Relaxed surfaces of Ca2TiGeO6 (R3)

Miller indices refer to the conventional cell with roughly a = 5.2 Å, c = 15.0 Å. A slab's termination, or an adsorbate's site, needn't be the most stable one. Unless it was free, the lattice is the bulk crystal's, which may come from another functional.

A (2-1-13) slab (10 Ca, 5 Ge, 30 O and 5 Ti atoms), relaxed in r2SCAN with the first 16 atoms held:
50
Lattice="5.8424 0 0 2.3403 8.7498 0 0 0 26.173" pbc="T T F"
O 3.86 0.217 11.15
O 4.806 3.698 11.178
Ca 1.151 2.817 11.712
Ca 6.974 5.948 12.144
O 3.403 5.123 12.598
O 4.385 8.514 12.737
Ge 3.845 0.534 12.993
O 5.282 1.731 13.03
O 2.886 2.26 13.059
Ti 4.309 3.535 13.164
O 6.2 4.279 13.467
O 7.146 7.759 13.495
Ca 3.491 6.879 14.029
Ca 1.131 1.26 14.461
O 3.403 0.435 14.915
O 4.385 3.826 15.054
O 5.886 0.932 7.893
Ca 5.24 6.156 7.895
O 6.157 4.027 7.99
O 7.453 6.266 8.106
O 2.587 2.533 8.27
Ge 1.636 1.101 8.528
Ti 1.884 4.546 8.625
O 4.967 8.369 8.691
O 3.837 4.878 8.933
Ca 4.715 2.712 8.97
Ca 7.384 8.113 9.362
O 1.128 1.004 10.293
O 1.94 4.496 10.499
Ge 3.827 5.249 10.735
O 5.318 6.409 10.652
O 2.94 6.976 10.802
Ti 4.46 8.18 10.878
Ge 6.1 4.649 15.221
O 1.734 5.771 15.357
Ti 6.652 7.625 15.45
O 5.181 6.281 15.577
O 2.662 8.304 15.665
O 1.037 3.135 15.821
Ca 3.743 1.82 16.867
Ca 3.327 5.099 16.855
O 1.81 1.041 17.233
O 6.751 8.011 17.298
Ge 2.789 8.642 17.481
Ti 0.902 2.884 17.696
O 5.581 4.386 17.753
O 5.506 1.412 18.214
O 2.504 3.467 18.156
O 3.443 7.15 18.185
Ca 5.573 6.551 18.377

A (2-1-13) slab (10 Ca, 5 Ge, 30 O and 5 Ti atoms), relaxed in r2SCAN with the first 23 atoms held:
50
Lattice="5.8424 0 0 2.3403 8.7498 0 0 0 28.1929" pbc="T T F"
O 5.282 6.419 11.707
O 2.886 6.947 11.736
Ti 4.309 8.223 11.841
O 3.86 0.217 12.144
O 4.806 3.698 12.172
Ca 1.151 2.817 12.706
Ca 6.974 5.948 13.139
O 3.403 5.123 13.593
O 4.385 8.514 13.731
Ge 3.845 0.534 13.987
O 5.282 1.731 14.024
O 2.886 2.26 14.054
Ti 4.309 3.535 14.159
O 6.2 4.279 14.461
O 7.146 7.759 14.489
Ca 3.491 6.879 15.023
Ca 1.131 1.26 15.456
O 3.403 0.435 15.91
O 4.385 3.826 16.049
Ge 6.186 4.596 16.305
O 1.78 5.793 16.341
O 5.227 6.322 16.371
Ti 6.65 7.597 16.476
O 5.815 0.906 8.865
Ca 5.194 6.11 8.871
O 6.122 3.983 9.021
O 7.4 6.236 9.084
O 2.552 2.506 9.245
Ge 1.566 1.097 9.483
Ti 1.851 4.526 9.63
O 4.874 8.351 9.7
O 3.809 4.854 9.934
Ca 4.669 2.677 10.012
Ca 7.272 8.087 10.343
O 1.042 1.037 11.26
O 1.925 4.482 11.495
Ge 3.837 5.243 11.735
O 2.698 8.334 16.692
O 1.234 3.072 16.767
Ca 3.794 1.867 17.703
Ca 3.39 5.141 17.773
O 6.792 7.971 18.33
O 1.905 1.048 18.354
O 5.75 4.492 18.394
Ge 2.83 8.653 18.475
Ti 1.042 2.845 18.625
O 5.528 1.47 19.102
O 2.588 3.514 19.14
O 3.508 7.166 19.187
Ca 5.62 6.556 19.402

A (0001) slab (6 Ca, 3 Ge, 18 O and 3 Ti atoms), relaxed in r2SCAN with the first 10 atoms held:
30
Lattice="5.2293 0 0 -2.6146 4.5287 0 0 0 29.0914" pbc="T T F"
Ca 0 3.019 12.512
O 1.517 0.21 13.501
O 4.289 1.209 13.501
O 2.038 3.11 13.501
Ti 2.615 1.51 14.379
Ge 0 0 14.748
O 3.64 0.303 15.687
O 1.057 1.225 15.687
O 3.147 3.001 15.687
Ca 0 3.019 16.58
Ca 0 0 7.874
O 2.088 0.06 8.451
O 4.133 1.778 8.451
O 1.623 2.69 8.451
Ti 0 3.019 9.395
Ge 2.615 1.51 9.639
O 1.014 1.76 10.63
O -1.598 2.771 10.63
O 0.584 4.527 10.63
Ca 0 0 11.64
Ca 2.615 1.51 17.532
O -0.595 1.589 18.513
O 1.536 3.219 18.513
O -0.941 4.249 18.513
Ti 0 0 19.534
Ge 0 3.019 19.685
O 0.521 1.526 20.689
O -1.553 3.315 20.689
O 1.033 4.217 20.689
Ca 2.615 1.51 21.276

A (01-12) slab (6 Ca, 3 Ge, 18 O and 3 Ti atoms), relaxed in r2SCAN with the first 10 atoms held:
30
Lattice="5.2293 0 0 0 5.8424 0 0 0 25.4291" pbc="T T F"
O 3.147 1.519 11.387
Ca 0 2.293 11.833
O 4.289 4.565 11.792
Ti 2.615 5.471 11.988
O 1.517 4.048 12.647
O 1.057 0.601 12.908
Ge 0 5.007 13.471
Ca 2.615 2.313 13.608
O 3.64 0.125 13.697
O 4.652 3.207 14.042
O 0.506 3.735 7.564
O 1.641 1.044 7.901
Ca 2.56 4.743 7.87
Ti 0.173 2.118 8.285
O 4.143 0.581 8.693
O 3.625 2.989 8.995
Ge 2.69 1.481 9.551
Ca 5.194 4.741 9.733
O 1.046 2.441 9.899
O 2.077 5.53 10.126
O 0.508 5.034 15.285
O 1.666 2.192 15.568
Ca 2.671 5.735 15.757
Ti 5.229 3.135 15.899
O 4.198 1.638 16.461
O 3.673 4.011 16.915
Ge 2.528 2.581 17.15
O 1.085 3.688 17.488
Ca 0.132 5.797 17.638
O 2.109 1.067 17.961

A (11-20) slab (8 Ca, 4 Ge, 24 O and 4 Ti atoms), relaxed in r2SCAN with the first 16 atoms held:
40
Lattice="5.8424 0 0 1.1619 7.7543 0 0 0 25.0181" pbc="T T F"
O 5.547 3.242 10.645
Ca 4.633 1.034 11.222
Ge 1.505 2.672 11.222
Ti 5.471 5.066 11.222
Ca 2.313 6.686 11.222
O 1.519 4.465 11.754
O 5.967 6.774 12.247
O 2.942 2.108 12.279
O 0.546 1.848 12.739
O 4.565 4.869 12.896
O 3.207 7.12 13.26
Ti 1.969 1.188 13.836
Ca 4.653 2.809 13.836
Ca 2.293 4.911 13.836
Ge 5.007 6.549 13.836
O 3.86 0.588 14.369
O 1.01 2.182 7.625
O 4.624 4.978 7.747
O 2.99 7.058 8.259
Ca 4.861 2.83 8.469
Ca 2.165 4.862 8.457
Ti 1.909 1.142 8.706
Ge 4.739 6.441 8.749
O 3.893 0.531 8.89
O 6.368 5.98 9.646
O 2.598 2.86 9.652
O 3.968 5.675 10.248
O 1.018 1.004 10.346
O 6.504 5.971 14.775
O 2.523 2.878 14.854
O 0.854 1.007 15.326
O 4.115 5.791 15.431
O 5.521 3.207 16.163
Ge 1.471 2.752 16.335
Ti 5.789 5.321 16.365
Ca 4.356 1.178 16.574
Ca 2.502 6.967 16.64
O 1.659 4.55 16.806
O 6.04 6.805 17.328
O 2.261 1.623 17.416
